Relaxed point defects in Zr3Sn (I-4)

Each is one defect in a periodic cell, named by the atoms that it adds and removes. Nearby atoms may have rearranged, and its site needn't be the most stable one. Unless it was free, the lattice is the bulk crystal's, which may come from another functional.

One Zr vacancy (Sn12Zr35, net moment 1.1 μB), relaxed in r2SCAN:
47
Lattice="0 11.4136 0 5.7068 -5.7068 8.6656 22.8271 0 17.3311" pbc="T T T"
Zr 2.114 8.207 2.787
Zr 3.263 2.124 3.013
Zr 5.415 4.05 4.219
Sn 3.363 6.136 4.469
Zr 4.505 0.956 5.525
Zr 6.885 10.449 5.489
Sn 6.049 -3.298 7.142
Sn 5.317 3.347 7.095
Zr 7.399 5.44 7.312
Sn 8.955 0.31 7.393
Zr 10.244 6.627 8.386
Zr 9.267 3.254 8.597
Zr 8.181 -2.324 8.843
Zr 6.605 1.205 8.946
Sn 11.796 2.391 9.951
Sn 11.026 9.004 9.983
Zr 13.079 -0.313 10.22
Zr 9.753 0.28 10.217
Sn 8.022 5.473 10.204
Zr 15.004 8.916 11.488
Zr 13.895 3.631 11.595
Zr 10.443 4.525 11.783
Zr 12.392 6.933 11.823
Zr 11.751 1.697 12.882
Sn 16.714 3.327 12.867
Sn 13.814 -0.391 13.132
Zr 15.426 6.014 13.153
Zr 13.536 -3.23 14.399
Zr 16.193 -1.265 14.645
Zr 18.072 1.193 14.646
Zr 14.612 2.162 14.557
Zr 17.366 7.344 15.735
Zr 16.812 4.044 15.788
Sn 19.5 5.328 16.019
Zr 18.33 -0.946 17.048
Zr 19.22 2.472 17.219
Zr 20.355 7.834 17.401
Zr 21.816 4.532 17.623
Zr 22.53 -1.661 18.661
Sn 20.507 0.459 18.881
Zr 21.624 6.646 19.975
Zr 24.077 4.87 20.082
Sn 23.236 2.343 21.367
Zr 24.509 -0.32 21.791
Zr 26.428 -2.462 23.023
Zr 25.283 3.572 23.151
Zr 26.839 -5.397 24.652

One Sn vacancy (Sn11Zr36, net moment 2.4 μB), relaxed in r2SCAN:
47
Lattice="0 11.4136 0 5.7068 -5.7068 8.6656 22.8271 0 17.3311" pbc="T T T"
Zr 2.133 8.187 2.808
Zr 3.256 2.106 2.928
Zr 5.402 4.046 4.218
Sn 3.308 6.091 4.47
Zr 4.453 0.932 5.474
Zr 6.918 10.471 5.498
Sn 6.048 -3.289 7.1
Sn 5.298 3.285 7.07
Zr 7.337 5.424 7.343
Sn 8.992 0.371 7.361
Zr 10.199 6.647 8.398
Zr 9.284 3.211 8.584
Zr 8.179 -2.133 8.763
Zr 6.655 1.179 8.974
Sn 11.829 2.362 9.964
Sn 11.04 9.019 9.96
Zr 13.117 -0.34 10.241
Zr 9.75 0.29 10.229
Sn 8.115 5.293 10.252
Zr 13.908 3.602 11.643
Zr 15.151 8.932 11.595
Zr 10.5 4.484 11.792
Zr 12.376 6.925 11.82
Zr 11.701 1.663 12.89
Sn 16.771 3.34 12.879
Sn 13.792 -0.378 13.147
Zr 15.567 6.102 13.116
Zr 13.555 -3.224 14.367
Zr 14.643 2.144 14.529
Zr 16.136 -1.212 14.713
Zr 18.048 1.183 14.697
Zr 17.388 7.374 15.73
Zr 16.833 4.061 15.769
Sn 19.521 5.317 16.024
Zr 18.34 -0.99 17.027
Zr 19.264 2.469 17.247
Zr 20.363 7.816 17.41
Zr 21.86 4.481 17.669
Zr 22.533 -1.667 18.656
Zr 23.162 1.659 18.713
Sn 20.447 0.398 18.912
Zr 24.027 4.663 20.024
Zr 21.653 6.654 20.008
Zr 24.383 -0.076 21.764
Zr 26.338 -2.478 22.998
Zr 25.207 3.529 23.061
Zr 26.872 -5.436 24.657
